Relaxed structures: Pm-3m KMgF3(100) on P63mc ZnS(10-10) [4H polytype]

3 cells of KMgF3(100) on 1 of ZnS(10-10), with [010] along [1-210]; the film is strained by +4.9% and −3.9% in the plane and +0.0% along its normal. The learned potential PET-MAD placed the film on the substrate, for up to three pairs of terminations. DFT then relaxed up to 6 Å on each side of the interface, with the rest of the substrate held and the rest of the film rigid, and the same atoms of each slab alone.

The interface (45 F, 15 K, 15 Mg, 24 S and 24 Zn atoms), relaxed in r2SCAN+rVV10:
123
Lattice="3.7959 0 0 0 12.425 0 0 0 53.76" pbc="T T F"
S 3.791 0.62 7.425
Zn 3.795 2.664 8.105
Zn 1.893 12.233 8.485
S 1.896 9.954 8.556
S 1.896 3.836 8.651
Zn 1.893 6.008 9.23
Zn 3.795 9.543 9.699
S 3.792 7.029 9.808
S 1.897 0.694 10.802
Zn 1.897 2.979 10.935
S 3.795 3.869 11.945
Zn 0 6.196 12.017
S 3.795 10.081 11.978
Zn 3.795 12.41 11.954
S 1.898 6.989 13.059
Zn 1.898 9.319 13.059
S 0 0.776 14.154
Zn 0 3.107 14.154
S 1.898 3.886 15.25
Zn 1.898 6.209 15.25
S 1.898 10.098 15.25
Zn 1.898 12.422 15.25
S 0 6.989 16.346
Zn 0 9.319 16.346
S 1.898 0.776 17.442
Zn 1.898 3.107 17.442
S 0 3.886 18.538
Zn 0 6.209 18.538
S 0 10.098 18.538
Zn 0 12.422 18.538
S 1.898 6.989 19.633
Zn 1.898 9.319 19.633
S 0 0.776 20.729
Zn 0 3.107 20.729
S 1.898 3.862 21.816
Zn 1.898 6.185 21.814
Zn 1.898 12.408 21.787
S 1.898 10.084 21.857
S 3.795 6.934 22.897
Zn 0 9.227 22.928
S 1.898 0.82 24.007
Zn 1.898 3.277 24.088
Zn 0 12.239 24.644
Zn 3.795 6.023 25.101
S 0 3.75 25.243
S 3.795 10.07 25.175
S 1.897 6.893 26.05
Zn 1.898 9.118 26.114
F 1.892 9.524 28.07
F 3.788 11.437 28.329
F 1.89 0.967 28.486
F 3.787 2.928 28.534
Mg 1.891 6.804 28.528
Mg 1.89 11.461 28.532
Mg 1.889 2.945 28.573
F 3.79 7.166 28.614
F 1.89 4.903 28.694
K 3.789 9.169 30.363
K 3.788 0.935 30.484
F 1.89 2.895 30.549
K 3.788 4.97 30.541
F 1.891 7.141 30.48
F 1.89 11.231 30.454
F 1.89 9.175 32.447
F 3.788 11.233 32.44
F 1.89 0.863 32.485
Mg 1.89 2.94 32.502
F 3.788 2.945 32.508
F 1.89 5.024 32.478
Mg 1.89 7.108 32.467
F 3.788 7.098 32.471
Mg 1.89 11.228 32.47
K 3.788 0.879 34.46
F 1.89 2.95 34.46
K 3.788 5.021 34.46
F 1.89 7.091 34.46
K 3.788 9.162 34.46
F 1.89 11.233 34.46
F 1.89 0.879 36.436
Mg 1.89 2.95 36.436
F 3.788 2.95 36.436
F 1.89 5.021 36.436
Mg 1.89 7.091 36.436
F 3.788 7.091 36.436
F 1.89 9.162 36.436
Mg 1.89 11.233 36.436
F 3.788 11.233 36.436
K 3.788 0.879 38.412
F 1.89 2.95 38.412
K 3.788 5.021 38.412
F 1.89 7.091 38.412
K 3.788 9.162 38.412
F 1.89 11.233 38.412
F 1.89 0.879 40.388
Mg 1.89 2.95 40.388
F 3.788 2.95 40.388
F 1.89 5.021 40.388
Mg 1.89 7.091 40.388
F 3.788 7.091 40.388
F 1.89 9.162 40.388
Mg 1.89 11.233 40.388
F 3.788 11.233 40.388
K 3.786 0.875 42.358
F 1.889 2.949 42.37
K 3.786 5.017 42.358
F 1.889 7.091 42.37
K 3.786 9.158 42.358
F 1.889 11.233 42.37
F 1.888 0.877 44.345
F 3.785 2.947 44.344
F 1.888 5.019 44.345
F 3.785 7.088 44.344
F 1.888 9.161 44.345
F 3.785 11.23 44.344
Mg 1.888 2.95 44.362
Mg 1.888 7.091 44.362
Mg 1.888 11.233 44.362
K 3.788 0.878 46.257
F 1.886 2.949 46.337
K 3.788 5.019 46.257
F 1.886 7.091 46.337
K 3.788 9.161 46.257
F 1.886 11.233 46.337

The strained slab of Pm-3m KMgF3(100) alone (45 F, 15 K and 15 Mg atoms), relaxed in r2SCAN+rVV10:
75
Lattice="3.7959 0 0 0 12.425 0 0 0 32" pbc="T T F"
F 3.784 2.953 6.999
F 3.785 7.093 6.997
F 3.785 11.236 6.996
F 1.886 0.881 7.22
Mg 1.886 2.951 7.236
F 1.886 5.022 7.221
Mg 1.887 7.094 7.235
F 1.887 9.163 7.221
Mg 1.888 11.236 7.235
K 3.785 0.882 9.124
K 3.783 5.019 9.118
K 3.783 9.162 9.123
F 1.889 2.952 9.17
F 1.888 7.094 9.17
F 1.891 11.236 9.169
F 1.888 0.881 11.148
F 3.788 2.95 11.139
F 1.888 5.022 11.149
F 3.787 7.094 11.14
F 1.888 9.165 11.148
F 3.788 11.236 11.14
Mg 1.891 2.953 11.153
Mg 1.889 7.095 11.153
Mg 1.891 11.236 11.152
K 3.788 0.881 13.127
F 1.891 2.952 13.127
K 3.788 5.023 13.127
F 1.891 7.094 13.127
K 3.788 9.165 13.127
F 1.891 11.236 13.127
F 1.891 0.881 15.103
Mg 1.891 2.952 15.103
F 3.788 2.952 15.103
F 1.891 5.023 15.103
Mg 1.891 7.094 15.103
F 3.788 7.094 15.103
F 1.891 9.165 15.103
Mg 1.891 11.236 15.103
F 3.788 11.236 15.103
K 3.788 0.881 17.079
F 1.891 2.952 17.079
K 3.788 5.023 17.079
F 1.891 7.094 17.079
K 3.788 9.165 17.079
F 1.891 11.236 17.079
F 1.891 0.881 19.055
Mg 1.891 2.952 19.055
F 3.788 2.952 19.055
F 1.891 5.023 19.055
Mg 1.891 7.094 19.055
F 3.788 7.094 19.055
F 1.891 9.165 19.055
Mg 1.891 11.236 19.055
F 3.788 11.236 19.055
K 3.786 0.877 21.025
F 1.889 2.952 21.038
K 3.786 5.019 21.025
F 1.889 7.093 21.038
K 3.786 9.161 21.025
F 1.889 11.235 21.038
F 1.889 0.88 23.012
F 3.786 2.949 23.011
Mg 1.889 2.952 23.029
F 1.889 5.021 23.012
Mg 1.889 7.094 23.029
F 3.786 7.091 23.011
F 1.889 9.163 23.012
Mg 1.889 11.236 23.029
F 3.786 11.232 23.011
K 3.788 0.88 24.925
K 3.788 5.022 24.925
K 3.788 9.163 24.925
F 1.887 2.952 25.004
F 1.887 7.093 25.004
F 1.887 11.235 25.004

The interface (45 F, 15 K, 15 Mg, 24 S and 24 Zn atoms), relaxed in r2SCAN+rVV10:
123
Lattice="3.7959 0 0 0 12.425 0 0 0 53.76" pbc="T T F"
S 3.791 0.62 7.378
Zn 3.795 2.664 8.058
Zn 1.893 12.233 8.438
S 1.896 9.954 8.509
S 1.896 3.836 8.604
Zn 1.893 6.008 9.183
Zn 3.795 9.543 9.653
S 3.792 7.029 9.761
S 1.897 0.694 10.755
Zn 1.897 2.979 10.888
S 3.795 3.869 11.898
S 3.795 10.081 11.932
Zn 3.795 12.41 11.907
Zn 0 6.196 11.97
S 1.898 6.989 13.012
Zn 1.898 9.319 13.012
S 0 0.776 14.108
Zn 0 3.107 14.108
S 1.898 3.886 15.204
Zn 1.898 6.209 15.204
S 1.898 10.098 15.204
Zn 1.898 12.422 15.204
S 0 6.989 16.299
Zn 0 9.319 16.299
S 1.898 0.776 17.395
Zn 1.898 3.107 17.395
S 0 3.886 18.491
Zn 0 6.209 18.491
S 0 10.098 18.491
Zn 0 12.422 18.491
S 1.898 6.989 19.587
Zn 1.898 9.319 19.587
S 0 0.776 20.683
Zn 0 3.107 20.683
Zn 1.898 12.4 21.73
S 1.898 3.862 21.763
Zn 1.9 6.184 21.76
S 1.899 10.077 21.834
S 0.002 6.94 22.826
Zn 0.002 9.227 22.923
S 1.9 0.794 23.953
Zn 1.9 3.255 24.026
Zn 0.002 12.198 24.564
Zn 0.003 6.031 25.005
S 0.002 3.741 25.159
S 0.004 10.057 25.215
S 1.901 6.838 26.012
Zn 1.902 9.044 26.153
F 1.904 9.366 28.124
K 0.009 2.842 28.32
F 1.905 0.767 28.39
K 0.006 11.308 28.439
F 1.905 4.742 28.503
K 0.006 6.657 28.476
F 0.007 9.05 30.165
F 1.904 7.019 30.306
Mg 1.905 9.068 30.283
F 0.007 0.734 30.399
Mg 1.905 0.782 30.361
Mg 1.905 4.82 30.411
F 1.905 11.104 30.355
F 1.905 2.793 30.452
F 0.007 4.903 30.485
K 0.007 6.971 32.331
F 1.905 9.044 32.297
K 0.009 11.119 32.344
F 1.905 0.728 32.356
K 0.007 2.806 32.376
F 1.905 4.918 32.373
F 0.007 0.754 34.328
Mg 1.905 0.754 34.328
F 1.905 2.825 34.328
F 0.007 4.896 34.328
Mg 1.905 4.896 34.328
F 1.905 6.967 34.328
F 0.007 9.038 34.328
Mg 1.905 9.038 34.328
F 1.905 11.109 34.328
F 1.905 0.754 36.304
K 0.007 2.825 36.304
F 1.905 4.896 36.304
K 0.007 6.967 36.304
F 1.905 9.038 36.304
K 0.007 11.109 36.304
F 0.007 0.754 38.28
Mg 1.905 0.754 38.28
F 1.905 2.825 38.28
F 0.007 4.896 38.28
Mg 1.905 4.896 38.28
F 1.905 6.967 38.28
F 0.007 9.038 38.28
Mg 1.905 9.038 38.28
F 1.905 11.109 38.28
F 1.905 0.754 40.256
K 0.007 2.825 40.256
F 1.905 4.896 40.256
K 0.007 6.967 40.256
F 1.905 9.038 40.256
K 0.007 11.109 40.256
F 0.006 0.756 42.243
Mg 1.905 0.755 42.232
F 1.904 2.826 42.235
F 0.006 4.897 42.243
Mg 1.905 4.897 42.232
F 1.904 6.968 42.235
F 0.006 9.039 42.243
Mg 1.905 9.039 42.232
F 1.904 11.11 42.235
F 1.903 0.754 44.213
F 1.903 4.896 44.213
F 1.903 9.037 44.213
K 0.003 2.823 44.251
K 0.003 6.964 44.251
K 0.003 11.106 44.251
Mg 1.903 0.753 46.148
Mg 1.903 4.895 46.148
Mg 1.903 9.036 46.148
F 1.898 2.824 46.154
F 1.898 6.965 46.154
F 1.898 11.107 46.154
F 0.006 0.755 46.391
F 0.006 4.897 46.391
F 0.006 9.039 46.391

The strained slab of Pm-3m KMgF3(100) alone (45 F, 15 K and 15 Mg atoms), relaxed in r2SCAN+rVV10:
75
Lattice="3.7959 0 0 0 12.425 0 0 0 32" pbc="T T F"
F 1.906 0.755 6.993
F 1.906 4.897 6.993
F 1.906 9.039 6.993
K 0.009 2.825 7.069
K 0.009 6.967 7.069
K 0.009 11.109 7.069
F 0.009 0.754 8.993
Mg 1.907 0.755 8.962
F 1.907 2.826 8.981
F 0.009 4.896 8.993
Mg 1.907 4.897 8.962
F 1.907 6.967 8.981
F 0.009 9.038 8.993
Mg 1.907 9.039 8.962
F 1.907 11.109 8.981
F 1.907 0.756 10.959
K 0.01 2.826 10.97
F 1.907 4.897 10.959
K 0.01 6.967 10.97
F 1.907 9.039 10.959
K 0.01 11.109 10.97
F 0.01 0.756 12.943
Mg 1.908 0.756 12.943
F 1.908 2.827 12.943
F 0.01 4.897 12.943
Mg 1.908 4.897 12.943
F 1.908 6.968 12.943
F 0.01 9.039 12.943
Mg 1.908 9.039 12.943
F 1.908 11.11 12.943
F 1.908 0.756 14.919
K 0.01 2.827 14.919
F 1.908 4.897 14.919
K 0.01 6.968 14.919
F 1.908 9.039 14.919
K 0.01 11.11 14.919
F 0.01 0.756 16.895
Mg 1.908 0.756 16.895
F 1.908 2.827 16.895
F 0.01 4.897 16.895
Mg 1.908 4.897 16.895
F 1.908 6.968 16.895
F 0.01 9.039 16.895
Mg 1.908 9.039 16.895
F 1.908 11.11 16.895
F 1.908 0.756 18.871
K 0.01 2.827 18.871
F 1.908 4.897 18.871
K 0.01 6.968 18.871
F 1.908 9.039 18.871
K 0.01 11.11 18.871
Mg 1.907 0.757 20.847
F 1.907 2.828 20.85
Mg 1.907 4.899 20.847
F 1.907 6.97 20.85
Mg 1.907 9.04 20.847
F 1.907 11.111 20.85
F 0.008 0.757 20.858
F 0.008 4.899 20.858
F 0.008 9.04 20.858
F 1.906 0.755 22.828
F 1.906 4.897 22.828
F 1.906 9.039 22.828
K 0.006 2.824 22.866
K 0.006 6.966 22.866
K 0.006 11.107 22.866
Mg 1.905 0.754 24.763
F 1.9 2.825 24.769
Mg 1.905 4.896 24.763
F 1.9 6.967 24.769
Mg 1.905 9.038 24.763
F 1.9 11.109 24.769
F 0.008 0.757 25.006
F 0.008 4.898 25.006
F 0.008 9.04 25.006
